Relaxed structures: Pt5InGe

Biaxial strain was applied to Pt5InGe in the (001) plane. Positive strain is tensile. Indices refer to the conventional cell of the ordered crystal (P4/mmm). The atoms and the rest of the lattice relaxed, so that the only stress is the imposed one.

Pt5InGe (P4/mmm), relaxed in PBEsol:
{"group": "P4/mmm", "cell": {"a": 3.977, "c": 7.132}, "sites": [["Ge", "1b", 0, 0, 0.5], ["In", "1c", 0.5, 0.5, 0], ["Pt", "1a", 0, 0, 0], ["Pt", "4i", 0, 0.5, 0.2859]]}

Pt5InGe (P4/mmm), relaxed in HSE06:
{"group": "P4/mmm", "cell": {"a": 3.983, "c": 7.171}, "sites": [["Ge", "1b", 0, 0, 0.5], ["In", "1c", 0.5, 0.5, 0], ["Pt", "1a", 0, 0, 0], ["Pt", "4i", 0, 0.5, 0.2877]]}

Pt5InGe (P4/mmm), -1.5% biaxial strain in the (001) plane, relaxed in r2SCAN:
{"group": "P4/mmm", "cell": {"a": 3.931, "c": 7.312}, "sites": [["Ge", "1b", 0, 0, 0.5], ["In", "1c", 0.5, 0.5, 0], ["Pt", "1a", 0, 0, 0], ["Pt", "4i", 0, 0.5, 0.2865]]}

Pt5InGe (P4/mmm), -1.5% biaxial strain in the (001) plane, relaxed in PBEsol:
{"group": "P4/mmm", "cell": {"a": 3.917, "c": 7.264}, "sites": [["Ge", "1b", 0, 0, 0.5], ["In", "1c", 0.5, 0.5, 0], ["Pt", "1a", 0, 0, 0], ["Pt", "4i", 0, 0.5, 0.2857]]}

Pt5InGe (P4/mmm), -1.5% biaxial strain in the (001) plane, relaxed in HSE06:
{"group": "P4/mmm", "cell": {"a": 3.923, "c": 7.298}, "sites": [["Ge", "1b", 0, 0, 0.5], ["In", "1c", 0.5, 0.5, 0], ["Pt", "1a", 0, 0, 0], ["Pt", "4i", 0, 0.5, 0.2876]]}

Pt5InGe (P4/mmm), -0.75% biaxial strain in the (001) plane, relaxed in r2SCAN:
{"group": "P4/mmm", "cell": {"a": 3.961, "c": 7.247}, "sites": [["Ge", "1b", 0, 0, 0.5], ["In", "1c", 0.5, 0.5, 0], ["Pt", "1a", 0, 0, 0], ["Pt", "4i", 0, 0.5, 0.2865]]}

Pt5InGe (P4/mmm), -0.75% biaxial strain in the (001) plane, relaxed in PBEsol:
{"group": "P4/mmm", "cell": {"a": 3.947, "c": 7.197}, "sites": [["Ge", "1b", 0, 0, 0.5], ["In", "1c", 0.5, 0.5, 0], ["Pt", "1a", 0, 0, 0], ["Pt", "4i", 0, 0.5, 0.2859]]}

Pt5InGe (P4/mmm), -0.75% biaxial strain in the (001) plane, relaxed in HSE06:
{"group": "P4/mmm", "cell": {"a": 3.953, "c": 7.235}, "sites": [["Ge", "1b", 0, 0, 0.5], ["In", "1c", 0.5, 0.5, 0], ["Pt", "1a", 0, 0, 0], ["Pt", "4i", 0, 0.5, 0.2877]]}

Pt5InGe (P4/mmm), +0.75% biaxial strain in the (001) plane, relaxed in r2SCAN:
{"group": "P4/mmm", "cell": {"a": 4.021, "c": 7.12}, "sites": [["Ge", "1b", 0, 0, 0.5], ["In", "1c", 0.5, 0.5, 0], ["Pt", "1a", 0, 0, 0], ["Pt", "4i", 0, 0.5, 0.2865]]}

Pt5InGe (P4/mmm), +0.75% biaxial strain in the (001) plane, relaxed in PBEsol:
{"group": "P4/mmm", "cell": {"a": 4.007, "c": 7.069}, "sites": [["Ge", "1b", 0, 0, 0.5], ["In", "1c", 0.5, 0.5, 0], ["Pt", "1a", 0, 0, 0], ["Pt", "4i", 0, 0.5, 0.286]]}

Pt5InGe (P4/mmm), +0.75% biaxial strain in the (001) plane, relaxed in HSE06:
{"group": "P4/mmm", "cell": {"a": 4.012, "c": 7.11}, "sites": [["Ge", "1b", 0, 0, 0.5], ["In", "1c", 0.5, 0.5, 0], ["Pt", "1a", 0, 0, 0], ["Pt", "4i", 0, 0.5, 0.2876]]}

Pt5InGe (P4/mmm), +1.5% biaxial strain in the (001) plane, relaxed in r2SCAN:
{"group": "P4/mmm", "cell": {"a": 4.051, "c": 7.058}, "sites": [["Ge", "1b", 0, 0, 0.5], ["In", "1c", 0.5, 0.5, 0], ["Pt", "1a", 0, 0, 0], ["Pt", "4i", 0, 0.5, 0.2864]]}

Pt5InGe (P4/mmm), +1.5% biaxial strain in the (001) plane, relaxed in PBEsol:
{"group": "P4/mmm", "cell": {"a": 4.036, "c": 7.005}, "sites": [["Ge", "1b", 0, 0, 0.5], ["In", "1c", 0.5, 0.5, 0], ["Pt", "1a", 0, 0, 0], ["Pt", "4i", 0, 0.5, 0.2859]]}

Pt5InGe (P4/mmm), +1.5% biaxial strain in the (001) plane, relaxed in HSE06:
{"group": "P4/mmm", "cell": {"a": 4.042, "c": 7.05}, "sites": [["Ge", "1b", 0, 0, 0.5], ["In", "1c", 0.5, 0.5, 0], ["Pt", "1a", 0, 0, 0], ["Pt", "4i", 0, 0.5, 0.2875]]}

Pt5InGe (P4/mmm), +1.5% biaxial strain in the (001) plane, other dimensions held, relaxed in r2SCAN:
{"group": "P4/mmm", "cell": {"a": 4.051, "c": 7.183}, "sites": [["Ge", "1b", 0, 0, 0.5], ["In", "1c", 0.5, 0.5, 0], ["Pt", "1a", 0, 0, 0], ["Pt", "4i", 0, 0.5, 0.2863]]}

Pt5InGe (P4/mmm), +1.5% biaxial strain in the (001) plane, other dimensions held, relaxed in PBEsol:
{"group": "P4/mmm", "cell": {"a": 4.036, "c": 7.132}, "sites": [["Ge", "1b", 0, 0, 0.5], ["In", "1c", 0.5, 0.5, 0], ["Pt", "1a", 0, 0, 0], ["Pt", "4i", 0, 0.5, 0.2857]]}

Pt5InGe (P4/mmm), +1.5% biaxial strain in the (001) plane, other dimensions held, relaxed in HSE06:
{"group": "P4/mmm", "cell": {"a": 4.042, "c": 7.172}, "sites": [["Ge", "1b", 0, 0, 0.5], ["In", "1c", 0.5, 0.5, 0], ["Pt", "1a", 0, 0, 0], ["Pt", "4i", 0, 0.5, 0.2876]]}
